Relaxed structures from a DFT study of these cases:
- SiH2I2 adsorbed on a full inhibitor layer of aniline (bound by aniline → C6H6N* + ½ H2; 2.0 per nm²) on bare W(110)
- the reaction SiH2I2 → SiH2I* + I* at a full inhibitor layer of aniline (bound by aniline → C6H6N* + ½ H2; 2.0 per nm²) on bare W(110)
- the reaction SiH2I2 → SiH2I* + I* at a full inhibitor layer of aniline (bound by aniline → C6H6N* + ½ H2; 2.0 per nm²), less one molecule per cell, on bare W(110)

They can include metastable forms and reference structures, such as a clean host or a free molecule. Learned potentials proposed many of the starting structures, and made any amorphous part.

A slab (C18H20I2N3SiW84), relaxed in r2SCAN+rVV10 with the first 42 atoms held:
128
Lattice="12.9382 0 0 -5.9863 11.47 0 0 0 25" pbc="T T F"
W 3.862 0.273 6
W 11.586 0.819 6
W 6.373 1.365 6
W 1.159 1.912 6
W 8.883 2.458 6
W 3.669 3.004 6
W -1.545 3.55 6
W 6.179 4.096 6
W 0.965 4.643 6
W 8.69 5.189 6
W 3.476 5.735 6
W -1.738 6.281 6
W 5.986 6.827 6
W 0.772 7.374 6
W 8.497 7.92 6
W 3.283 8.466 6
W -1.931 9.012 6
W 5.793 9.558 6
W 0.579 10.104 6
W -4.635 10.651 6
W 3.09 11.197 6
W 0 0 8.235
W 7.724 0.546 8.235
W 2.51 1.092 8.235
W 10.235 1.639 8.235
W 5.021 2.185 8.235
W -0.193 2.731 8.235
W 7.531 3.277 8.235
W 2.317 3.823 8.235
W 10.042 4.37 8.235
W 4.828 4.916 8.235
W -0.386 5.462 8.235
W 7.338 6.008 8.235
W 2.124 6.554 8.235
W -3.09 7.101 8.235
W 4.635 7.647 8.235
W -0.579 8.193 8.235
W 7.145 8.739 8.235
W 1.931 9.285 8.235
W -3.283 9.832 8.235
W 4.441 10.378 8.235
W -0.772 10.924 8.235
W 6.172 4.092 10.441
W 8.482 7.946 10.445
W 3.863 0.261 10.507
W 11.588 0.831 10.479
W 6.401 1.353 10.457
W 1.177 1.898 10.491
W 8.87 2.45 10.465
W 3.69 3.004 10.469
W -1.567 3.549 10.472
W 0.942 4.644 10.451
W 8.676 5.198 10.467
W 3.464 5.739 10.456
W -1.718 6.275 10.452
W 5.965 6.816 10.476
W 0.771 7.383 10.458
W 3.296 8.468 10.471
W -1.954 9 10.476
W 5.794 9.578 10.488
W 0.586 10.103 10.476
W -4.628 10.669 10.486
W 3.104 11.194 10.486
W 5.02 2.177 12.626
W 7.455 3.333 12.641
W 2.242 3.879 12.645
W 7.366 5.982 12.635
W -3.113 7.002 12.615
W -0.539 8.184 12.644
W 7.163 8.704 12.596
W -0.77 10.89 12.605
W 0.035 0.012 12.735
W 10.189 1.641 12.701
W -0.193 2.747 12.721
W 10.106 4.367 12.696
W 4.819 4.925 12.706
W -0.411 5.479 12.652
W 2.16 6.585 12.657
W 4.703 7.618 12.662
W 1.958 9.275 12.658
W 4.506 10.36 12.662
W 7.702 0.532 12.767
W 2.576 1.118 12.758
W -3.285 9.872 12.798
N 3.835 2.223 14.373
N 10.134 3.14 14.417
N -0.607 6.987 14.398
H 7.407 3.604 14.473
C 8.61 7.163 14.539
C 3.641 3.657 14.56
C -1.898 7.537 14.601
C -4.484 8.645 14.594
Si 7.053 1.961 14.748
C 11.11 2.166 14.687
C 4.249 6.055 14.748
C 5.551 11.186 14.738
C 10.582 0.816 14.792
C 0.459 1.361 14.785
C 2.261 3.982 14.811
C 1.876 5.369 14.819
C -3 6.618 14.766
C 12.931 0.009 14.936
C -0.434 2.521 14.862
C 4.675 4.656 14.856
C 2.828 6.433 14.859
H 7.777 6.556 14.938
C -2.055 8.964 14.891
H 9.329 3.027 15.032
H 7.471 8.976 14.96
C -3.37 9.483 15.016
H 1.484 1.507 15.121
H 0.093 7.299 15.07
H 5.22 10.214 15.117
H 4.136 1.73 15.211
H 0.886 5.548 15.214
H -2.839 5.66 15.245
H 4.952 6.777 15.172
H -1.229 9.503 15.346
I 1.686 10.231 15.256
H 9.684 0.679 15.38
H 1.698 3.293 15.42
H 5.578 4.394 15.391
H 2.591 7.32 15.435
H -0.214 3.346 15.531
H -5.361 10.78 15.455
H 5.855 1.808 15.6
H -3.525 10.373 15.611
I 8.235 2.392 17.151

A slab (C18H20I2N3SiW84), relaxed in r2SCAN+rVV10 with the first 42 atoms held:
128
Lattice="12.9382 0 0 -5.9863 11.47 0 0 0 25" pbc="T T F"
W 3.862 0.273 6
W 11.586 0.819 6
W 6.373 1.365 6
W 1.159 1.912 6
W 8.883 2.458 6
W 3.669 3.004 6
W -1.545 3.55 6
W 6.179 4.096 6
W 0.965 4.643 6
W 8.69 5.189 6
W 3.476 5.735 6
W -1.738 6.281 6
W 5.986 6.827 6
W 0.772 7.374 6
W 8.497 7.92 6
W 3.283 8.466 6
W -1.931 9.012 6
W 5.793 9.558 6
W 0.579 10.104 6
W -4.635 10.651 6
W 3.09 11.197 6
W 0 0 8.235
W 7.724 0.546 8.235
W 2.51 1.092 8.235
W 10.235 1.639 8.235
W 5.021 2.185 8.235
W -0.193 2.731 8.235
W 7.531 3.277 8.235
W 2.317 3.823 8.235
W 10.042 4.37 8.235
W 4.828 4.916 8.235
W -0.386 5.462 8.235
W 7.338 6.008 8.235
W 2.124 6.554 8.235
W -3.09 7.101 8.235
W 4.635 7.647 8.235
W -0.579 8.193 8.235
W 7.145 8.739 8.235
W 1.931 9.285 8.235
W -3.283 9.832 8.235
W 4.441 10.378 8.235
W -0.772 10.924 8.235
W 6.358 1.342 10.448
W 6.175 4.092 10.442
W 0.944 4.628 10.445
W 8.688 5.209 10.447
W -1.714 6.272 10.445
W 8.48 7.947 10.442
W 3.844 0.258 10.496
W 11.597 0.827 10.469
W 1.174 1.901 10.505
W 8.866 2.471 10.452
W 3.686 3.01 10.504
W -1.563 3.543 10.473
W 3.469 5.73 10.478
W 5.961 6.821 10.476
W 0.776 7.391 10.47
W 3.296 8.489 10.482
W -1.942 9.009 10.499
W 5.794 9.579 10.49
W 0.595 10.094 10.478
W -4.629 10.658 10.487
W 3.106 11.194 10.476
W 7.505 3.305 12.536
W -0.424 5.437 12.627
W 7.367 5.964 12.635
W 2.144 6.571 12.58
W -3.1 7.003 12.582
W 4.686 7.642 12.638
W 7.163 8.712 12.597
W 0.036 0.008 12.749
W 7.71 0.597 12.666
W 2.55 1.05 12.718
W 10.226 1.644 12.678
W 4.971 2.183 12.651
W 2.23 3.91 12.707
W 10.077 4.361 12.72
W -0.528 8.134 12.687
W 1.993 9.28 12.723
W 4.493 10.391 12.687
W -0.758 10.862 12.655
W -0.175 2.747 12.751
W 4.962 4.907 12.801
W -3.279 9.833 12.82
H 7.518 1.961 13.903
N 3.759 1.834 14.4
N 10 3.039 14.431
N -0.597 6.792 14.39
C 8.604 7.062 14.463
H -0.799 10.874 14.524
C 3.774 3.241 14.632
C 2.601 5.408 14.56
C 3.974 6.045 14.569
C -1.889 7.333 14.62
C 8.467 8.548 14.593
C 11.007 2.097 14.715
C -3.025 6.433 14.672
Si 0.811 11.09 14.661
C 10.528 0.721 14.784
C 2.52 3.951 14.816
H 7.755 6.448 14.825
C 5.545 11.13 14.764
C 0.385 1.382 14.897
C -0.543 2.496 14.91
H 9.128 2.808 14.903
H 4.015 7.108 14.872
C 12.914 0.013 14.972
C 5.032 3.868 14.968
C -2.05 8.713 15.022
H 7.504 8.878 15.011
H 4.182 1.279 15.143
C 5.099 5.27 15.054
H 10.019 5.463 15.15
H 1.831 5.955 15.111
H 0.09 7.05 15.097
C -3.324 9.318 15.063
H 5.25 10.147 15.14
H 1.398 1.578 15.228
H 9.591 0.537 15.301
H 5.859 3.252 15.301
H -5.342 10.783 15.447
H -0.332 3.359 15.534
H 5.943 5.762 15.514
H -1.215 9.205 15.502
H 1.817 3.582 15.556
H -3.456 10.208 15.666
I 1.938 8.952 15.75
I 6.334 0.795 16.937

A slab (C18H20I2N3SiW84), relaxed in r2SCAN+rVV10 with the first 42 atoms held:
128
Lattice="12.9382 0 0 -5.9863 11.47 0 0 0 25" pbc="T T F"
W 3.862 0.273 6
W 11.586 0.819 6
W 6.373 1.365 6
W 1.159 1.912 6
W 8.883 2.458 6
W 3.669 3.004 6
W -1.545 3.55 6
W 6.179 4.096 6
W 0.965 4.643 6
W 8.69 5.189 6
W 3.476 5.735 6
W -1.738 6.281 6
W 5.986 6.827 6
W 0.772 7.374 6
W 8.497 7.92 6
W 3.283 8.466 6
W -1.931 9.012 6
W 5.793 9.558 6
W 0.579 10.104 6
W -4.635 10.651 6
W 3.09 11.197 6
W 0 0 8.235
W 7.724 0.546 8.235
W 2.51 1.092 8.235
W 10.235 1.639 8.235
W 5.021 2.185 8.235
W -0.193 2.731 8.235
W 7.531 3.277 8.235
W 2.317 3.823 8.235
W 10.042 4.37 8.235
W 4.828 4.916 8.235
W -0.386 5.462 8.235
W 7.338 6.008 8.235
W 2.124 6.554 8.235
W -3.09 7.101 8.235
W 4.635 7.647 8.235
W -0.579 8.193 8.235
W 7.145 8.739 8.235
W 1.931 9.285 8.235
W -3.283 9.832 8.235
W 4.441 10.378 8.235
W -0.772 10.924 8.235
W 6.345 1.342 10.443
W 5.988 6.82 10.439
W 8.487 7.945 10.442
W 0.583 10.095 10.45
W 3.841 0.267 10.479
W 11.578 0.829 10.479
W 1.159 1.91 10.478
W 8.85 2.478 10.468
W 3.668 3 10.5
W -1.565 3.549 10.487
W 6.166 4.08 10.481
W 0.96 4.628 10.467
W 8.695 5.209 10.453
W 3.471 5.734 10.48
W -1.707 6.273 10.456
W 0.788 7.376 10.494
W 3.306 8.483 10.46
W -1.934 8.996 10.49
W 5.791 9.59 10.486
W -4.635 10.649 10.465
W 3.101 11.19 10.485
W 7.697 0.617 12.633
W 2.499 0.994 12.646
W 7.474 3.313 12.56
W 7.367 5.999 12.612
W 2.159 6.524 12.604
W -3.076 7.002 12.598
W 4.693 7.703 12.6
W 7.167 8.731 12.584
W -0.783 10.865 12.592
W 0.031 0.019 12.733
W 10.195 1.654 12.705
W -0.159 2.754 12.736
W 2.339 3.847 12.723
W 10.065 4.373 12.723
W 4.897 5.035 12.732
W -0.386 5.45 12.677
W -0.515 8.133 12.744
W 1.956 9.289 12.698
W 4.943 2.208 12.768
W -3.299 9.808 12.794
W 4.488 10.454 12.764
N 3.574 1.373 14.425
N 9.967 3.044 14.437
H -0.76 10.942 14.441
H 7.55 0.772 14.461
N -0.6 6.781 14.45
C 8.593 7.089 14.458
Si 0.854 10.635 14.453
C -4.475 8.58 14.587
C 11.003 2.127 14.711
C 3.235 5.036 14.679
C -3.044 6.444 14.691
C -1.896 7.333 14.657
C 10.588 0.723 14.828
C 3.851 2.694 14.751
C 2.767 3.663 14.85
H 7.721 6.499 14.811
C 5.668 11.196 14.84
C 0.406 1.537 14.938
C -0.567 2.585 14.923
H 9.105 2.791 14.914
C 0.081 0.156 14.964
H 4.073 0.68 14.972
C 5.253 2.972 14.966
C 4.631 5.354 14.99
H 2.535 5.81 15.013
I 3.486 8.607 14.969
C -2.049 8.716 15.035
H 7.517 8.923 15.029
C -3.312 9.339 15.044
C 5.6 4.357 15.113
H 1.409 1.773 15.248
H 9.981 5.479 15.182
H 0.082 7.036 15.159
H 4.88 6.345 15.332
H 5.473 10.255 15.335
H 9.683 0.507 15.39
H 5.876 2.215 15.434
H -5.191 10.954 15.412
H -0.389 3.487 15.498
H 6.58 4.624 15.49
H -1.219 9.211 15.519
H 1.975 3.498 15.577
H -3.437 10.236 15.638
I 0.821 10.621 16.988

A slab (C12H14I2N2SiW84), relaxed in r2SCAN+rVV10 with the first 42 atoms held:
115
Lattice="12.9382 0 0 -5.9863 11.47 0 0 0 22.5" pbc="T T F"
W 3.862 0.273 6
W 11.586 0.819 6
W 6.373 1.365 6
W 1.159 1.912 6
W 8.883 2.458 6
W 3.669 3.004 6
W -1.545 3.55 6
W 6.179 4.096 6
W 0.965 4.643 6
W 8.69 5.189 6
W 3.476 5.735 6
W -1.738 6.281 6
W 5.986 6.827 6
W 0.772 7.374 6
W 8.497 7.92 6
W 3.283 8.466 6
W -1.931 9.012 6
W 5.793 9.558 6
W 0.579 10.104 6
W -4.635 10.651 6
W 3.09 11.197 6
W 0 0 8.235
W 7.724 0.546 8.235
W 2.51 1.092 8.235
W 10.235 1.639 8.235
W 5.021 2.185 8.235
W -0.193 2.731 8.235
W 7.531 3.277 8.235
W 2.317 3.823 8.235
W 10.042 4.37 8.235
W 4.828 4.916 8.235
W -0.386 5.462 8.235
W 7.338 6.008 8.235
W 2.124 6.554 8.235
W -3.09 7.101 8.235
W 4.635 7.647 8.235
W -0.579 8.193 8.235
W 7.145 8.739 8.235
W 1.931 9.285 8.235
W -3.283 9.832 8.235
W 4.441 10.378 8.235
W -0.772 10.924 8.235
W 6.378 1.344 10.443
W 8.866 2.471 10.445
W 0.938 4.635 10.446
W 3.84 0.289 10.467
W 11.59 0.823 10.479
W 1.164 1.907 10.508
W 3.679 3.015 10.505
W -1.573 3.536 10.472
W 6.182 4.083 10.461
W 8.696 5.204 10.467
W 3.466 5.727 10.476
W -1.73 6.279 10.459
W 5.975 6.816 10.489
W 0.784 7.397 10.455
W 8.496 7.916 10.477
W 3.315 8.466 10.461
W -1.945 9.016 10.476
W 5.798 9.578 10.492
W 0.574 10.091 10.45
W -4.627 10.651 10.492
W 3.088 11.194 10.484
W 7.486 3.247 12.535
W 7.672 0.538 12.638
W -0.425 5.433 12.58
W 7.363 5.965 12.631
W 2.099 6.561 12.607
W 4.684 7.625 12.645
W 7.158 8.675 12.631
W -0.764 10.893 12.608
W 2.555 1.054 12.713
W 10.152 1.642 12.674
W 5.027 2.155 12.676
W -0.193 2.736 12.749
W 2.219 3.917 12.722
W 10.078 4.397 12.709
W -3.083 7.061 12.674
W -0.575 8.116 12.694
W 1.998 9.28 12.656
W -3.238 9.868 12.672
W 4.496 10.39 12.711
W 0.026 0.009 12.765
W 4.945 4.886 12.792
N 3.771 1.854 14.392
N 9.95 3.096 14.414
H -0.404 8.13 14.531
H 1.929 9.182 14.492
Si 0.309 9.744 14.47
C 3.796 3.266 14.642
C 2.635 5.44 14.573
C 4.015 6.064 14.559
C 10.934 2.124 14.697
C 5.487 11.155 14.742
C 10.455 0.747 14.784
C 2.538 3.981 14.83
C -0.612 2.519 14.906
H 9.09 2.925 14.928
H 4.06 7.131 14.853
C 12.859 0.046 14.986
C 0.316 1.414 14.954
C 5.059 3.881 14.974
C 5.157 5.289 15.023
I -4.075 8.371 14.96
H 4.163 1.264 15.123
H 1.861 6.015 15.099
H 5.203 10.175 15.137
H 9.538 0.552 15.334
H 1.325 1.62 15.289
H 5.888 3.257 15.292
H 6.026 5.782 15.439
H -5.394 10.8 15.437
H -0.415 3.403 15.504
H 1.849 3.622 15.59
I 0.334 10.067 16.947

A slab (C12H14I2N2SiW84), relaxed in r2SCAN+rVV10 with the first 42 atoms held:
115
Lattice="12.9382 0 0 -5.9863 11.47 0 0 0 22.5" pbc="T T F"
W 3.862 0.273 6
W 11.586 0.819 6
W 6.373 1.365 6
W 1.159 1.912 6
W 8.883 2.458 6
W 3.669 3.004 6
W -1.545 3.55 6
W 6.179 4.096 6
W 0.965 4.643 6
W 8.69 5.189 6
W 3.476 5.735 6
W -1.738 6.281 6
W 5.986 6.827 6
W 0.772 7.374 6
W 8.497 7.92 6
W 3.283 8.466 6
W -1.931 9.012 6
W 5.793 9.558 6
W 0.579 10.104 6
W -4.635 10.651 6
W 3.09 11.197 6
W 0 0 8.235
W 7.724 0.546 8.235
W 2.51 1.092 8.235
W 10.235 1.639 8.235
W 5.021 2.185 8.235
W -0.193 2.731 8.235
W 7.531 3.277 8.235
W 2.317 3.823 8.235
W 10.042 4.37 8.235
W 4.828 4.916 8.235
W -0.386 5.462 8.235
W 7.338 6.008 8.235
W 2.124 6.554 8.235
W -3.09 7.101 8.235
W 4.635 7.647 8.235
W -0.579 8.193 8.235
W 7.145 8.739 8.235
W 1.931 9.285 8.235
W -3.283 9.832 8.235
W 4.441 10.378 8.235
W -0.772 10.924 8.235
W 6.376 1.338 10.446
W 0.956 4.623 10.431
W -1.74 6.287 10.445
W 3.85 0.281 10.477
W 11.588 0.827 10.47
W 1.171 1.904 10.499
W 8.87 2.475 10.451
W 3.687 3.008 10.505
W -1.57 3.55 10.482
W 6.184 4.08 10.456
W 8.699 5.211 10.472
W 3.468 5.726 10.471
W 5.972 6.816 10.476
W 0.769 7.384 10.466
W 8.482 7.926 10.459
W 3.304 8.475 10.465
W -1.94 9.007 10.491
W 5.787 9.581 10.49
W 0.579 10.088 10.463
W -4.63 10.653 10.492
W 3.092 11.201 10.485
W 7.496 3.261 12.537
W 7.697 0.566 12.605
W -0.363 5.423 12.609
W 7.351 5.947 12.614
W 2.137 6.581 12.602
W 4.672 7.627 12.644
W 7.152 8.679 12.608
W 1.957 9.278 12.637
W -0.753 10.868 12.615
W 0.016 0.001 12.749
W 2.554 1.066 12.722
W 10.164 1.674 12.693
W 5.023 2.147 12.677
W -0.179 2.706 12.733
W 2.241 3.914 12.705
W -3.109 7.108 12.714
W -0.574 8.132 12.71
W -3.25 9.89 12.661
W 4.457 10.391 12.704
W 10.073 4.42 12.762
W 4.949 4.884 12.788
N 3.762 1.834 14.405
N 9.948 3.047 14.447
H -0.279 5.311 14.437
Si -1.591 6.352 14.501
C 2.671 5.43 14.57
C 4.05 6.044 14.568
C 10.934 2.084 14.731
C 3.796 3.242 14.653
C 5.5 11.117 14.734
C 10.465 0.703 14.786
C 2.55 3.974 14.824
C 0.326 1.385 14.91
C -0.611 2.483 14.892
H 9.078 2.858 14.933
H 4.1 7.109 14.867
C 12.871 0.015 14.963
C 5.073 3.845 14.952
C 5.19 5.255 15.009
I -4.223 8.438 14.957
I 0.346 9.694 14.975
H 4.15 1.245 15.137
H 1.896 6.018 15.078
H 5.227 10.131 15.122
H 1.335 1.596 15.244
H 9.543 0.495 15.323
H 5.9 3.211 15.254
H 6.07 5.733 15.421
H -5.38 10.784 15.432
H -0.397 3.368 15.482
H 1.833 3.62 15.56
H -1.647 6.392 15.989

A slab (C12H14I2N2SiW84), relaxed in r2SCAN+rVV10 with the first 42 atoms held:
115
Lattice="12.9382 0 0 -5.9863 11.47 0 0 0 22.5" pbc="T T F"
W 3.862 0.273 6
W 11.586 0.819 6
W 6.373 1.365 6
W 1.159 1.912 6
W 8.883 2.458 6
W 3.669 3.004 6
W -1.545 3.55 6
W 6.179 4.096 6
W 0.965 4.643 6
W 8.69 5.189 6
W 3.476 5.735 6
W -1.738 6.281 6
W 5.986 6.827 6
W 0.772 7.374 6
W 8.497 7.92 6
W 3.283 8.466 6
W -1.931 9.012 6
W 5.793 9.558 6
W 0.579 10.104 6
W -4.635 10.651 6
W 3.09 11.197 6
W 0 0 8.235
W 7.724 0.546 8.235
W 2.51 1.092 8.235
W 10.235 1.639 8.235
W 5.021 2.185 8.235
W -0.193 2.731 8.235
W 7.531 3.277 8.235
W 2.317 3.823 8.235
W 10.042 4.37 8.235
W 4.828 4.916 8.235
W -0.386 5.462 8.235
W 7.338 6.008 8.235
W 2.124 6.554 8.235
W -3.09 7.101 8.235
W 4.635 7.647 8.235
W -0.579 8.193 8.235
W 7.145 8.739 8.235
W 1.931 9.285 8.235
W -3.283 9.832 8.235
W 4.441 10.378 8.235
W -0.772 10.924 8.235
W 6.366 1.343 10.435
W 0.94 4.631 10.445
W 0.79 7.372 10.429
W -1.927 9.007 10.445
W 3.855 0.273 10.487
W 11.591 0.822 10.458
W 1.169 1.914 10.496
W 8.869 2.479 10.453
W 3.684 3.011 10.503
W -1.572 3.544 10.489
W 6.186 4.084 10.454
W 8.706 5.218 10.485
W 3.471 5.726 10.478
W -1.752 6.272 10.488
W 5.973 6.812 10.481
W 8.499 7.934 10.469
W 3.297 8.472 10.485
W 5.794 9.563 10.486
W 0.588 10.097 10.473
W -4.64 10.674 10.459
W 3.095 11.192 10.482
W 7.494 3.278 12.525
W 7.68 0.585 12.605
W -0.447 5.437 12.624
W 7.393 6.012 12.63
W 2.057 6.606 12.608
W -0.499 8.153 12.59
W 7.158 8.668 12.594
W 2.551 1.098 12.703
W 10.18 1.614 12.664
W 5.004 2.161 12.652
W -0.177 2.708 12.739
W 2.231 3.925 12.718
W 4.666 7.625 12.662
W 1.949 9.297 12.692
W -3.294 9.863 12.654
W 4.474 10.375 12.705
W -0.734 10.847 12.673
W -5.939 11.45 12.704
W 10.037 4.343 12.82
W 4.957 4.896 12.782
W -3.034 7.123 12.757
N 3.78 1.846 14.397
N 9.942 2.84 14.417
Si -1.874 9.055 14.431
H -3.369 9.961 14.461
C 3.816 3.255 14.637
C 2.684 5.438 14.556
C 4.064 6.054 14.557
C 10.577 0.541 14.717
C 11.009 1.95 14.665
C 5.643 10.996 14.736
C 2.566 3.985 14.824
H 4.11 7.124 14.85
C 0.409 1.313 14.878
C -0.56 2.395 14.891
H 9.103 2.616 14.941
C 5.09 3.864 14.949
C -5.932 11.404 14.95
C 5.199 5.27 15.012
H 4.173 1.261 15.131
I -1.967 5.766 15.105
H 1.908 6.03 15.058
H 5.388 10.006 15.113
I 1.069 10.88 15.061
H 1.415 1.554 15.203
H 9.68 0.338 15.294
H 5.918 3.23 15.251
H -5.214 10.697 15.336
H 6.083 5.753 15.412
H -0.376 3.248 15.538
H 1.863 3.631 15.573
H -1.784 9.03 15.917
